Relaxed structures from a DFT study of these cases:
- the reaction Al* + F* + HCOOH(g) → Al(HCOO)* + HF(g) at a top Al atom (originally bonded to 5 F) on amorphous AlF3
- the reaction Al(HCOO)* + 2 F* → Al vacancy + AlF2(HCOO)(g) at a top Al atom (originally bonded to 5 F) on amorphous AlF3
- the reaction Al* + 3 F* → Al vacancy + AlF3(g) at a top Al atom (originally bonded to 5 F) on amorphous AlF3
- the reaction Al* + 3 F* + HCOOH(g) → Al vacancy + AlF2(HCOO)(g) + HF(g) at a top Al atom (originally bonded to 5 F) on amorphous AlF3
- a top Al atom (originally bonded to 5 F) carrying 1 HCOO (the surface has 1 F fewer) on amorphous AlF3

They can include metastable forms and reference structures, such as a clean host or a free molecule. Learned potentials proposed many of the starting structures, and made any amorphous part.

A slab (Al26CF77HO2), relaxed in r2SCAN+rVV10 with the first 46 atoms held:
107
Lattice="11.8 0 0 0 11.8 0 0 0 30" pbc="T T F"
F 4.232 4.825 6
F 7.532 1.779 6.13
F 10.342 5.325 6.443
F 2.016 9.974 6.829
F 7.903 9.888 6.899
Al 4.697 4.267 7.444
F 6.122 3.341 7.53
Al 11.364 5.458 7.707
F 3.71 11.646 7.723
Al 7.35 1.844 7.753
F 1.009 4.67 7.779
F 11.747 7.155 7.963
F 8.115 0.281 8.149
F 3.412 3.431 8.271
Al 2.283 10.611 8.316
F 5.844 1.202 8.478
F 8.47 3.032 8.482
Al 7.776 10.323 8.475
F 5.192 5.487 8.572
F 8.336 5.902 8.649
F 10.634 9.55 8.709
F 6.002 10.549 8.81
F 1.229 0.101 8.916
F 10.462 4.67 9.047
F 7.917 8.578 9.028
F 1.334 9.37 9.172
Al 4.735 11.797 9.189
F 10.519 0.716 9.45
Al 11.653 8.364 9.37
F 3.644 1.397 9.634
Al 8.75 4.389 9.651
F 3.485 10.546 9.693
F 10.215 7.314 9.765
F 1.349 2.265 10.023
F 6.98 4.283 10.031
F 1.316 7.132 9.981
Al 8.42 7.184 9.966
Al 3.026 3.008 10.056
Al 0.193 0.911 10.197
F 8.186 10.702 10.195
F 4.612 3.821 10.345
F 2.213 4.594 10.252
F 6.625 6.798 10.317
F 7.722 1.379 10.414
Al 5.566 5.362 10.387
F 4.015 6.357 10.532
F 5.317 0.178 10.878
F 8.827 5.687 10.913
F 9.314 3.318 10.956
Al 2.287 6.214 11.131
F 11.502 9.005 11.089
F 0.595 11.407 11.325
Al 8.424 0.201 11.379
F 11.223 1.859 11.515
F 8.585 8.17 11.473
F 3.246 2.48 11.796
F 9.955 11.144 11.781
F 0.72 5.885 11.939
F 5.23 9.75 12.054
F 5.895 5.064 12.163
F 2.473 7.539 12.335
F 3.062 5.12 12.434
Al 11.446 10.22 12.394
Al 10.044 2.784 12.531
F 11.073 4.208 12.538
F 7.095 11.555 12.479
F 3.417 11.695 12.537
F 8.953 1.395 12.597
Al 5.267 11.467 12.597
F 5.359 7.316 12.662
F 10.19 6.737 12.877
F 1.356 1.797 13.055
F 1.115 9.471 13.089
F 7.76 6.548 13.242
Al 8.89 7.978 13.238
F 10.183 9.254 13.247
Al 3.152 1.536 13.321
F 4.971 1.29 13.427
Al 11.551 5.686 13.424
F 7.342 8.992 13.44
F 8.88 3.745 13.531
Al 5.509 8.834 13.613
Al 6.111 6.012 13.701
F 11.634 11.45 13.763
F 10.917 2.143 13.992
Al 2.032 8.182 14.048
F 3.765 8.8 14.002
Al 2.942 4.912 14.128
F 0.483 7.159 14.078
F 1.181 4.697 14.195
F 5.473 10.58 14.191
F 3.212 3.157 14.265
F 4.672 5.181 14.398
Al 0.516 1.1 14.483
F 2.388 0.72 14.724
F 7.02 4.829 14.701
F 2.749 6.546 14.716
F 10.5 5.166 14.789
F 5.934 7.48 14.852
Al 8.778 4.594 15.12
O 9.083 7.971 15.062
F 1.726 8.874 15.53
F 0.295 1.283 16.095
C 8.855 7.314 16.104
F 8.86 3.35 16.183
O 8.622 6.086 16.174
H 8.865 7.868 17.048

A slab (Al26CF77HO2), relaxed in r2SCAN+rVV10 with the first 46 atoms held:
107
Lattice="11.8 0 0 0 11.8 0 0 0 30" pbc="T T F"
F 4.232 4.825 6
F 7.532 1.779 6.13
F 10.342 5.325 6.443
F 2.016 9.974 6.829
F 7.903 9.888 6.899
Al 4.697 4.267 7.444
F 6.122 3.341 7.53
Al 11.364 5.458 7.707
F 3.71 11.646 7.723
Al 7.35 1.844 7.753
F 1.009 4.67 7.779
F 11.747 7.155 7.963
F 8.115 0.281 8.149
F 3.412 3.431 8.271
Al 2.283 10.611 8.316
F 5.844 1.202 8.478
F 8.47 3.032 8.482
Al 7.776 10.323 8.475
F 5.192 5.487 8.572
F 8.336 5.902 8.649
F 10.634 9.55 8.709
F 6.002 10.549 8.81
F 1.229 0.101 8.916
F 10.462 4.67 9.047
F 7.917 8.578 9.028
F 1.334 9.37 9.172
Al 4.735 11.797 9.189
F 10.519 0.716 9.45
Al 11.653 8.364 9.37
F 3.644 1.397 9.634
Al 8.75 4.389 9.651
F 3.485 10.546 9.693
F 10.215 7.314 9.765
F 1.349 2.265 10.023
F 6.98 4.283 10.031
F 1.316 7.132 9.981
Al 8.42 7.184 9.966
Al 3.026 3.008 10.056
Al 0.193 0.911 10.197
F 8.186 10.702 10.195
F 4.612 3.821 10.345
F 2.213 4.594 10.252
F 6.625 6.798 10.317
F 7.722 1.379 10.414
Al 5.566 5.362 10.387
F 4.015 6.357 10.532
F 5.331 0.214 10.867
F 8.838 5.692 10.898
F 9.298 3.346 11.009
Al 2.285 6.212 11.133
F 11.485 8.98 11.104
F 0.547 11.403 11.328
Al 8.442 0.19 11.359
F 8.625 8.237 11.422
F 11.24 1.914 11.496
F 3.247 2.498 11.798
F 9.929 11.057 11.797
F 0.727 5.844 11.955
F 5.291 9.809 12.026
F 5.854 5.092 12.182
F 2.473 7.552 12.308
F 3.08 5.133 12.443
Al 11.418 10.181 12.414
F 7.114 11.598 12.481
F 9.034 1.325 12.577
Al 10.051 2.777 12.558
F 5.297 7.384 12.64
Al 5.295 11.519 12.584
F 3.452 11.723 12.551
F 11.022 4.236 12.699
F 10.207 6.735 12.796
F 7.654 6.599 12.945
F 1.385 1.713 13.034
F 1.136 9.499 13.049
Al 8.865 7.93 13.168
Al 3.176 1.563 13.325
F 10.168 9.192 13.339
F 5 1.345 13.417
Al 11.56 5.752 13.466
F 7.389 9.008 13.457
Al 5.508 8.908 13.589
Al 6.106 6.139 13.689
O 8.871 3.554 13.769
F 11.624 11.401 13.781
F 3.747 8.928 13.914
F 10.994 2.08 13.985
F 0.52 7.234 14.036
Al 2.066 8.238 14.016
Al 2.984 4.959 14.14
F 1.213 4.776 14.25
F 5.502 10.642 14.175
F 3.214 3.191 14.259
F 4.745 5.184 14.414
Al 0.57 1.026 14.49
F 2.828 6.614 14.677
F 2.435 0.753 14.756
F 5.86 7.625 14.821
F 10.543 5.482 14.941
F 8.924 7.373 14.87
C 8.783 3.116 14.96
F 7.181 5.479 14.977
H 8.708 2.039 15.14
F 1.764 8.934 15.495
Al 8.874 5.714 15.662
O 8.779 3.872 15.95
F 0.271 1.173 16.096
F 8.881 6.238 17.213

A slab (Al26CF77HO2), relaxed in r2SCAN+rVV10 with the first 46 atoms held:
107
Lattice="11.8 0 0 0 11.8 0 0 0 30" pbc="T T F"
F 4.232 4.825 6
F 7.532 1.779 6.13
F 10.342 5.325 6.443
F 2.016 9.974 6.829
F 7.903 9.888 6.899
Al 4.697 4.267 7.444
F 6.122 3.341 7.53
Al 11.364 5.458 7.707
F 3.71 11.646 7.723
Al 7.35 1.844 7.753
F 1.009 4.67 7.779
F 11.747 7.155 7.963
F 8.115 0.281 8.149
F 3.412 3.431 8.271
Al 2.283 10.611 8.316
F 5.844 1.202 8.478
F 8.47 3.032 8.482
Al 7.776 10.323 8.475
F 5.192 5.487 8.572
F 8.336 5.902 8.649
F 10.634 9.55 8.709
F 6.002 10.549 8.81
F 1.229 0.101 8.916
F 10.462 4.67 9.047
F 7.917 8.578 9.028
F 1.334 9.37 9.172
Al 4.735 11.797 9.189
F 10.519 0.716 9.45
Al 11.653 8.364 9.37
F 3.644 1.397 9.634
Al 8.75 4.389 9.651
F 3.485 10.546 9.693
F 10.215 7.314 9.765
F 1.349 2.265 10.023
F 6.98 4.283 10.031
F 1.316 7.132 9.981
Al 8.42 7.184 9.966
Al 3.026 3.008 10.056
Al 0.193 0.911 10.197
F 8.186 10.702 10.195
F 4.612 3.821 10.345
F 2.213 4.594 10.252
F 6.625 6.798 10.317
F 7.722 1.379 10.414
Al 5.566 5.362 10.387
F 4.015 6.357 10.532
F 5.319 0.174 10.881
F 8.839 5.689 10.892
F 9.32 3.345 10.977
Al 2.309 6.22 11.12
F 11.465 8.993 11.113
F 0.521 11.39 11.338
Al 8.424 0.211 11.392
F 8.63 8.198 11.448
F 11.195 1.853 11.52
F 3.239 2.464 11.796
F 0.767 5.861 11.92
F 9.885 11.089 11.896
F 5.308 9.746 12.056
F 5.82 5.035 12.162
F 2.488 7.557 12.312
F 3.104 5.124 12.427
Al 11.394 10.171 12.446
F 7.105 11.568 12.495
F 3.431 11.672 12.546
F 8.923 1.455 12.604
Al 10.035 2.833 12.563
F 11.182 4.16 12.57
Al 5.283 11.463 12.601
F 5.279 7.327 12.654
F 10.248 6.634 12.764
F 7.618 6.524 12.893
F 1.343 1.773 13.053
F 1.101 9.471 13.098
Al 8.883 7.806 13.181
Al 3.147 1.517 13.32
F 4.972 1.279 13.433
Al 11.636 5.672 13.408
F 10.161 9.108 13.362
F 8.968 3.974 13.544
F 7.422 8.901 13.531
Al 5.533 8.831 13.62
Al 6.09 6.041 13.659
F 11.601 11.418 13.804
F 10.89 2.124 14.008
F 0.533 7.163 14.037
Al 2.068 8.19 14.031
F 3.772 8.859 13.973
Al 3.005 4.902 14.117
F 1.258 4.699 14.199
F 5.521 10.573 14.195
F 3.236 3.136 14.256
F 4.734 5.122 14.42
Al 0.498 1.086 14.48
F 2.376 0.704 14.723
F 2.829 6.555 14.672
F 7.133 5.119 14.796
F 8.941 6.964 14.78
F 5.903 7.483 14.826
F 10.696 5.22 14.86
Al 8.913 5.073 15.071
F 1.764 8.853 15.526
F 0.294 1.3 16.095
O 8.925 3.461 16.123
O 8.877 5.454 16.949
C 8.906 4.203 17.146
H 8.914 3.785 18.155
